Relaxed structures: amorphous Zn60Ga23Hf17 oxide

A learned potential made each cell by melting and quenching, and DFT then relaxed it at 0 K.

A cell of the glass, with its volume free (Ga10Hf7O55Zn26), relaxed in r2SCAN+rVV10:
98
Lattice="10.6817 0 0 0 10.6817 0 0 0 10.6817" pbc="T T T"
O 10.366 0.968 0.03
O 8.526 8.164 0.095
Zn 6.891 1.94 0.226
Zn 6.535 7.912 0.222
O 2.61 2.823 0.429
Zn 8.856 10.145 0.364
O 9.527 5.267 0.547
Zn 1.378 7.994 0.53
Zn 5.077 4.846 0.577
O 6.762 5.883 0.783
O 4.797 0.793 0.908
O 2.267 9.627 1.033
Ga 9.204 6.834 1.326
Zn 4.203 9.619 1.422
O 1.844 5.013 1.515
Zn 9.573 1.713 1.702
O 5.351 8.076 1.683
O 7.763 2.433 1.865
O 0.114 7.595 1.931
Ga 1.857 3.217 2.042
O 9.215 10.495 2.258
O 4.774 5.122 2.488
O 0.268 2.592 2.6
Hf 6.195 6.579 2.824
O 8.174 7.42 2.782
Zn 5.241 1.07 2.861
Zn 1.239 6.263 2.902
Zn 9.726 8.868 3.013
O 4.073 10.184 3.326
O 2.91 2.665 3.439
Ga 7.275 3.311 3.435
O 7.451 5.106 3.65
O 6.542 0.005 3.823
Ga 4.198 3.952 3.812
Zn 8.295 0.501 3.867
O 5.581 2.736 3.881
O 2.375 7.549 3.852
Zn 10.208 3.605 4.008
Ga 2.65 9.387 4.039
O 0.031 5.428 4.27
O 1.285 10.589 4.265
O 8.643 2.47 4.43
Zn 8.963 6.347 4.398
O 5.33 7.203 4.555
Zn 1.906 1.725 4.831
O 9.947 8.306 4.821
Zn 5.386 9.584 4.836
O 3.26 4.949 5.049
Hf 3.462 6.942 5.499
Ga 0.197 9.749 5.462
O 9.332 0.09 5.569
O 0.559 2.966 5.711
Zn 1.305 4.815 5.767
O 3.487 9.037 5.768
O 8.074 6.879 6.04
Zn 8.368 8.899 6.036
Hf 9.282 2.036 6.4
Zn 6.279 7.182 6.381
O 2.846 1.347 6.519
O 6.424 9.246 6.484
O 1.866 6.448 6.758
Zn 4.484 2.179 6.906
O 5.652 3.614 6.994
O 8.754 3.816 6.996
O 0.919 9.476 7.11
O 4.683 6.596 7.237
Zn 8.881 5.608 7.275
O 7.626 1.272 7.355
Zn 2.944 10.237 7.442
O 10.479 1.449 7.934
Zn 1.646 2.31 7.955
Zn 7.144 3.116 8.024
Zn 4.628 4.747 8.101
O 10.055 6.93 8.077
O 8.536 9.287 8.079
Hf 1.203 7.695 8.215
Zn 10.182 10.303 8.344
Hf 6.661 10.393 8.267
O 4.959 0.823 8.395
O 3.036 8.601 8.608
O 3.246 3.435 8.668
O 7.624 6.075 8.852
Ga 4.434 7.485 8.898
Ga 8.627 7.662 8.973
O 0.676 3.814 9.124
O 2.357 0.757 9.24
O 5.902 8.557 9.218
Zn 9.962 2.59 9.558
O 8.118 3.203 9.729
O 0.363 9.156 9.724
O 4.116 5.802 9.777
O 1.553 6.613 9.899
Hf 4.022 1.799 10.03
O 7.395 0.241 10.088
Hf 2.123 4.679 10.103
O 5.472 3.206 10.317
Ga 7.973 4.95 10.334
Ga 1.285 10.644 10.506

A cell of the glass, with its volume free (Ga10Hf8O57Zn26), relaxed in r2SCAN+rVV10:
101
Lattice="10.6548 0 0 0 10.6548 0 0 0 10.6548" pbc="T T T"
O 2.075 2.302 0.109
Hf 4.108 2.057 0.223
Hf 8.019 6.834 0.159
Ga 10.53 8.749 0.213
Zn 8.603 0.51 0.306
O 4.173 4.116 0.347
O 3.501 0.12 0.511
O 6.095 1.64 0.517
O 6.977 4.727 0.605
Zn 1.564 0.316 0.719
O 1.452 5.932 0.984
O 1.627 8.843 1.036
O 9.17 5.303 1.145
O 4.036 6.893 1.133
O 8.7 2.332 1.245
Zn 0.651 2.957 1.252
O 9.712 7.693 1.5
Zn 3.175 5.115 1.673
O 7.215 7.213 2.043
Ga 10.619 5.941 2.244
O 8.491 10.484 2.165
O 0.549 1.197 2.277
Zn 6.469 1.942 2.327
Ga 4.108 10.622 2.254
O 4.24 1.875 2.4
O 5.542 9.501 2.353
Ga 9.395 1.37 2.717
Hf 7.46 5.086 2.674
Hf 5.212 7.52 2.673
O 0.401 4.047 2.814
Zn 8.629 8.633 2.808
Zn 1.912 8.508 2.908
O 5.699 5.659 3.42
O 2.779 10.162 3.399
O 7.156 3.344 3.529
O 3.155 4.575 3.528
O 0.768 7.029 3.609
O 3.497 7.656 3.726
O 9.052 5.579 3.829
Zn 1.398 0.659 3.912
O 6.15 1.061 4.144
Ga 1.652 3.71 4.143
Zn 6.574 9.907 4.112
Zn 4.315 2.212 4.325
O 9.254 1.96 4.427
Zn 2.415 6.22 4.375
O 5.877 8.16 4.677
O 8.343 8.969 4.716
Zn 9.606 3.88 4.81
O 2.335 2.161 4.87
Ga 7.215 2.265 5.175
Zn 5.053 5.053 5.184
Zn 10.28 6.579 5.175
O 0.778 4.699 5.493
O 0.592 10.582 5.49
Zn 4.167 8.102 5.618
Zn 9.316 10.439 5.707
O 5.301 3.126 5.751
Ga 7.273 7.654 5.84
O 3.505 6.103 6.022
O 8.24 3.592 6.333
O 6.378 6.004 6.277
Zn 1.568 9.145 6.338
O 7.829 0.956 6.472
Zn 1.502 1.554 6.546
O 8.806 6.676 6.513
O 0.919 7.341 6.608
O 3.42 9.485 6.602
Hf 2.022 5.436 7.281
O 6.701 8.608 7.367
O 9.78 9.338 7.458
Zn 4.415 3.145 7.55
O 2.47 3.484 7.596
Hf 7.483 5.004 7.583
O 10.5 1.892 7.678
Ga 8.712 2.072 7.692
Hf 9.981 7.311 8.113
O 1.939 0.638 8.246
O 0.231 5.466 8.191
Zn 7.968 9.656 8.255
Zn 3.64 10.432 8.334
O 5.664 4.477 8.429
Zn 0.132 10.645 8.498
Zn 5.436 8.002 8.596
O 4.629 1.615 8.842
Zn 1.261 2.548 8.991
O 7.923 3.261 8.956
O 8.546 5.923 9.045
O 8.081 0.666 9.123
O 2.776 6.01 9.083
Zn 6.516 1.8 9.309
O 3.88 8.746 9.313
O 0.786 7.846 9.484
O 8.814 8.378 9.771
Zn 0.833 5.199 9.991
O 6.132 6.856 9.971
O 10.517 3.529 10.201
Ga 5.447 5.117 10.164
Hf 2.702 7.577 10.375
O 10.499 10.565 10.444
Ga 8.698 3.751 10.653

A cell of the glass, with its volume free (Ga10Hf7O55Zn26), relaxed in r2SCAN+rVV10:
98
Lattice="10.5812 0 0 0 10.5812 0 0 0 10.5812" pbc="T T T"
O 8.906 2.459 0.018
Ga 7.864 6.794 0.164
O 1.491 9.775 0.198
O 5.873 3.466 0.427
Zn 4.808 5.166 0.593
O 1.095 2.017 0.684
Hf 5.724 8.566 0.669
Ga 7.656 3.678 0.903
O 9.556 7.554 0.961
Hf 5.503 1.587 1.147
O 0.717 4.624 1.081
O 4.021 7.923 1.455
O 9.612 10.136 1.645
O 7.023 7.394 1.791
Zn 9.171 1.377 1.921
Zn 0.151 6.307 1.891
O 5.848 10.167 1.96
O 7.353 2.023 2.064
Zn 1.439 3.187 2.225
Hf 0.971 9.502 2.221
O 1.603 7.6 2.442
O 7.918 4.639 2.47
Zn 8.622 8.48 2.457
O 4.619 5.495 2.567
O 2.448 0.02 2.732
O 4.703 2.061 2.907
Zn 6.516 5.91 2.987
O 10.18 2.603 3.102
Hf 3.483 7.236 3.312
Ga 9.269 4.165 3.705
O 10.219 5.736 3.695
O 2.439 2.859 3.77
Zn 4.111 3.961 3.819
Ga 6.119 9.955 3.811
Ga 3.36 1.116 3.885
Zn 6.767 2.45 3.86
O 7.714 8.917 4.022
O 0.018 9.653 4.07
O 5.075 8.203 4.178
O 2.996 5.627 4.569
O 7.179 0.728 4.761
Zn 0.76 2.129 4.752
O 4.667 0.09 4.898
Zn 1.083 5.483 4.902
O 6.647 5.977 4.897
O 2.608 8.416 4.905
O 8.106 3.49 4.993
O 5.479 3.291 5.21
Zn 8.861 10.161 5.165
O 2.092 0.834 5.405
Ga 1.322 9.667 5.359
Zn 7.196 7.699 5.483
O 0.118 3.706 5.659
Zn 5.804 1.371 6.124
Hf 4.262 8.795 6.089
O 9.984 0.879 6.225
Hf 6.797 4.586 6.236
Zn 9.167 2.596 6.357
Zn 3.619 5.379 6.42
O 8.714 8.573 6.511
O 0.781 6.23 6.711
Zn 9.659 6.974 6.694
O 6.005 8.203 7.009
Zn 2.836 1.699 7.056
O 2.786 3.736 7.081
O 8.293 5.661 7.136
O 0.897 9.219 7.109
O 3.583 7.192 7.227
Zn 0.994 4.278 7.296
O 3.738 10.192 7.366
O 5.319 5.068 7.528
O 6.803 0.309 7.699
Ga 0.157 0.186 7.789
O 4.72 2.025 7.762
Zn 1.743 7.578 7.783
O 7.989 2.898 7.891
Zn 7.571 9.078 7.995
Zn 5.242 6.894 8.399
O 1.506 1.245 8.507
Zn 4.212 3.718 8.571
Zn 8.805 4.588 8.612
Hf 5.02 0.28 8.774
O 9.341 0.06 8.996
Ga 7.942 1.37 9.004
O 0.163 4.283 8.99
O 1.622 7.181 9.635
O 4.609 9.041 9.645
O 7.632 8.51 9.904
Zn 1.76 5.369 10.037
O 3.398 4.465 10.093
O 6.587 0.761 10.164
Ga 2.081 0.87 10.249
O 5.835 6.608 10.226
O 3.928 1.101 10.401
O 8.325 5.09 10.378
Zn 9.436 9.331 10.439
Ga 10.576 3.277 10.494
Zn 2.841 8.341 10.47

A cell of the glass, with its volume free (Ga10Hf7O55Zn26), relaxed in r2SCAN+rVV10:
98
Lattice="10.5846 0 0 0 10.5846 0 0 0 10.5846" pbc="T T T"
Ga 5.095 5.67 0.015
O 8.893 6.266 0.02
Zn 0.699 1.356 0.3
Zn 8.074 4.447 0.432
Zn 2.766 3.503 0.769
Zn 3.553 8.96 0.842
O 9.474 8.957 0.841
O 8.179 1.377 0.885
O 4.715 7.242 0.972
O 6.245 4.701 1.101
O 1.291 4.942 1.139
Zn 5.592 0.89 1.358
Ga 6.241 8.212 1.386
Ga 8.448 10.283 1.49
Ga 9.009 7.282 1.56
Zn 1.443 6.872 1.687
O 3.931 0.014 1.812
O 0.392 2.061 2.052
Ga 0.189 3.923 2.239
O 8.956 4.162 2.154
O 6.686 9.886 2.159
O 2.559 8.228 2.34
O 3.765 3.477 2.401
O 7.424 7.288 2.476
Zn 8.273 2.35 2.586
Ga 5.547 4 2.645
O 6.248 2.238 2.733
O 10.352 7.021 2.783
Zn 2.838 10.07 3.241
O 9.177 10.313 3.237
Zn 3.489 7.141 3.638
Zn 10.375 8.786 3.618
Zn 0.138 1.049 3.764
O 1.029 4.467 3.793
Ga 2.805 3.722 3.989
Zn 7.474 9.768 4.047
Zn 5.273 1.344 4.131
O 6.443 4.915 4.091
Zn 6.592 6.905 4.22
O 1.177 10.019 4.238
O 3.738 5.326 4.343
O 5.033 8.052 4.341
O 8.949 2.315 4.46
Zn 0.171 6.192 4.656
O 3.922 0.046 4.802
O 1.737 2.2 4.774
Zn 8.087 4.174 4.766
O 1.827 7.252 4.853
O 4.271 2.801 5.054
Zn 0.179 3.272 5.246
O 6.577 0.42 5.319
O 7.305 8.393 5.425
O 10.149 8.041 5.502
O 9.621 4.916 5.595
Zn 5.293 4.33 5.682
Zn 2.841 6.073 5.976
Hf 5.13 9.286 6.01
Hf 1.456 8.917 6.066
Hf 3.137 1.432 6.159
O 9.31 10.541 6.298
Hf 7.973 1.516 6.36
O 7.024 3.443 6.471
Ga 8.787 8.722 6.533
O 3.357 8.384 6.588
O 1.424 4.827 6.757
O 1.683 0.267 6.897
O 9.836 2.564 7.041
O 4.31 5.225 7.073
O 4.459 0.323 7.316
Zn 0.003 0.777 7.63
Hf 10.023 4.503 7.641
O 5.858 8.532 7.726
O 3.199 2.541 7.883
O 8.631 5.922 7.906
O 0.749 8.52 7.918
Zn 4.803 6.981 7.972
Zn 7.14 4.486 8.105
O 7.493 0.908 8.167
Hf 2.773 4.474 8.35
O 8.597 8.635 8.355
O 3.096 6.552 8.841
Ga 2.107 8.041 9.05
Zn 6.604 9.914 8.961
O 0.827 4.385 9.127
O 6.24 5.945 9.117
Hf 3.701 0.8 9.179
Ga 7.8 7.136 9.164
O 8.543 3.643 9.291
O 10.243 0.538 9.529
Zn 10.131 9.069 9.548
Zn 8.515 1.712 9.586
O 3.043 9.522 9.645
O 5.435 0.695 10.034
O 3.898 4.397 10.063
Zn 0.215 5.78 10.23
O 6.967 8.465 10.311
O 2.453 1.856 10.394
O 0.93 7.569 10.433

A cell of the glass, with its volume free (Ga10Hf8O57Zn26), relaxed in r2SCAN+rVV10:
101
Lattice="10.6744 0 0 0 10.6744 0 0 0 10.6744" pbc="T T T"
Zn 5.232 6.041 0.122
O 7.417 10.085 0.243
O 0.069 3.436 0.328
Hf 1.786 4.611 0.285
O 3.347 6.376 0.269
O 5.04 10.51 0.618
O 8.047 2.362 0.729
Ga 1.366 10.65 0.696
O 1.208 8.859 0.766
O 10.368 0.726 0.925
O 6.049 4.622 1.114
O 0.699 6.09 1.156
Zn 2.966 8.046 1.208
O 8.551 5.693 1.28
Zn 7.297 8.432 1.437
Hf 6.81 0.842 1.537
O 9.199 8.518 1.529
O 5.083 1.995 1.554
Zn 9.367 3.954 1.571
O 2.596 0.968 1.697
O 2.797 4.246 1.982
Zn 4.669 3.738 2.168
Zn 9.993 6.806 2.153
Ga 6.986 5.679 2.322
O 6.138 7.317 2.421
Ga 4.091 0.076 2.485
Zn 9.89 1.364 2.725
O 3.551 8.995 2.723
O 8.304 0.259 3
Zn 9.82 9.358 3.149
O 5.853 10.414 3.081
O 9.405 3.111 3.299
Zn 1.875 1.519 3.508
Zn 5.218 8.425 3.642
O 0.422 0.038 3.778
Ga 2.629 4.592 3.791
O 9.621 7.508 3.927
O 7.404 5.366 4.036
O 4.388 4.052 4.122
O 3.668 1.082 4.246
O 6.538 2.143 4.17
O 1.519 3.224 4.255
O 2.107 6.265 4.27
Zn 7.778 3.567 4.476
Hf 7.11 0.182 4.718
Zn 7.927 7.052 4.861
O 7.127 8.857 4.931
Ga 4.853 2.481 4.976
Zn 10.501 3.29 4.961
Zn 0.377 6.948 5.007
O 4.392 8.52 5.405
O 1.476 8.606 5.449
Ga 2.925 7.432 5.503
Ga 0.622 10.271 5.689
Zn 3.732 10.382 5.7
O 0.181 1.451 6.042
O 9 3.853 6.015
O 5.55 0.281 6.058
O 8.055 0.865 6.425
Zn 6.14 8.51 6.596
O 9.892 9.334 6.571
O 7.495 6.775 6.746
O 5.291 2.8 6.766
O 10.637 6.123 6.751
O 3.038 6.311 6.932
O 2.253 0.167 6.99
O 2.475 3.389 7.123
Zn 9.223 2.34 7.159
Zn 8.854 5.398 7.227
Zn 1.5 5.045 7.33
Ga 1.447 1.913 7.367
Zn 0.037 7.899 7.648
Ga 8.763 10.246 7.672
Hf 6.202 1.294 7.793
Zn 6.272 6.051 7.975
O 5.128 7.935 8.125
Zn 4.084 3.679 8.21
O 7.005 9.9 8.181
O 1.775 8.356 8.435
O 0.08 2.575 8.451
O 4.575 0.241 8.708
O 7.987 2.067 8.725
Ga 2.76 9.933 8.667
O 4.786 5.352 8.896
Hf 3.344 6.964 8.853
O 7.817 5.023 8.953
O 9.794 0.031 9.13
O 1.609 5.731 9.205
O 5.533 2.435 9.445
O 9.655 7.745 9.385
Hf 5.722 9.25 9.708
O 2.17 0.603 9.792
Hf 9.67 1.915 10.019
O 3.718 8.748 9.969
O 3.05 3.257 10.057
Zn 7.009 3.583 10.053
Zn 8.362 6.49 10.088
Zn 0.673 7.337 10.284
O 6.572 7.491 10.402
Hf 3.993 1.542 10.452
Zn 9.41 9.44 10.534

A cell of the glass, with its volume free (Ga10Hf7O55Zn26), relaxed in r2SCAN+rVV10:
98
Lattice="10.621 0 0 0 10.621 0 0 0 10.621" pbc="T T T"
Hf 9.171 8.068 0.118
Ga 1.259 10.524 0.15
Zn 5.593 8.26 0.186
O 5.508 3.979 0.324
O 4.682 6.553 0.343
O 10.512 3.417 0.676
O 7.297 7.48 0.769
O 3.895 0.992 0.911
O 8.36 9.925 1.066
Zn 4.118 2.933 1.157
Zn 6.29 5.696 1.279
Zn 3.005 6.728 1.358
Zn 8.666 3.239 1.505
Zn 1.294 2.624 1.645
O 0.877 0.706 1.729
O 1.235 5.298 1.874
O 7.941 4.915 2.02
Zn 9.927 5.75 2.042
O 5.585 9.135 2.013
O 9.581 7.761 2.094
Zn 9.464 0.328 2.335
Ga 4.491 10.537 2.381
O 2.822 3.183 2.621
Hf 7.361 8.38 2.712
O 8.765 2.042 2.993
O 3.074 9.507 3.03
O 5.296 1.396 3.129
O 3.198 6.463 3.199
O 6.297 6.569 3.198
Zn 1.579 10.613 3.621
Hf 1.99 4.771 3.749
Zn 7.045 1.217 3.789
Zn 10.207 8.325 3.822
O 7.661 9.988 3.8
O 9.747 5.029 3.907
Ga 7.908 5.569 3.89
O 10.346 10.298 3.921
Ga 2.958 8.037 4.159
Zn 4.068 2.343 4.26
O 8.444 7.404 4.294
Zn 9.595 3.114 4.384
Zn 4.983 5.892 4.417
O 3.828 4.328 4.691
O 1.24 8.238 4.743
O 0.922 3.265 4.814
O 2.725 1.002 4.852
Zn 9.022 0.071 5.307
O 6.869 4.867 5.356
O 7.83 1.597 5.526
O 4.105 7.43 5.484
O 1.721 5.694 5.648
Ga 1.473 1.79 5.874
O 5.237 2.435 6.034
Zn 8.499 7.35 6.168
O 9.35 3.553 6.348
Zn 0.775 7.419 6.406
Hf 7.393 3.239 6.549
O 0.161 0.797 6.623
Zn 3.873 3.713 6.579
O 9.082 9.253 6.655
Hf 0.445 4.528 6.845
Zn 4.909 8.569 6.794
O 9.878 6.264 6.941
O 6.699 7.616 6.904
O 2.085 3.063 7.136
Zn 3.145 6.311 7.081
O 5.991 10.101 7.081
Ga 5.405 1.173 7.368
Zn 6.213 5.893 7.42
O 4.537 5.037 7.813
O 1.15 8.692 7.808
Ga 7.501 9.197 7.807
Hf 10.392 10.137 8.081
O 6.733 2.155 8.185
O 3.874 7.786 8.244
O 7.468 4.685 8.293
O 1.619 5.679 8.276
O 3.917 1.2 8.507
Zn 8.932 5.891 8.682
O 10.466 4.003 8.759
O 8.485 10.593 8.774
Zn 2.337 2.356 8.926
O 8.373 7.904 8.904
Ga 2.313 8.092 9.141
O 0.799 1.103 9.341
Zn 9.904 2.408 9.68
Zn 6.78 3.373 9.664
Zn 4.226 5.059 9.749
Ga 4.236 0.127 9.946
O 5.95 10.046 9.956
O 0.014 9.339 10.109
Hf 0.984 5.077 10.201
O 2.783 9.61 10.198
Ga 7.582 0.336 10.341
O 2.675 3.763 10.267
O 9.826 6.137 10.451
O 1.865 6.957 10.508
O 8.106 2.117 10.571
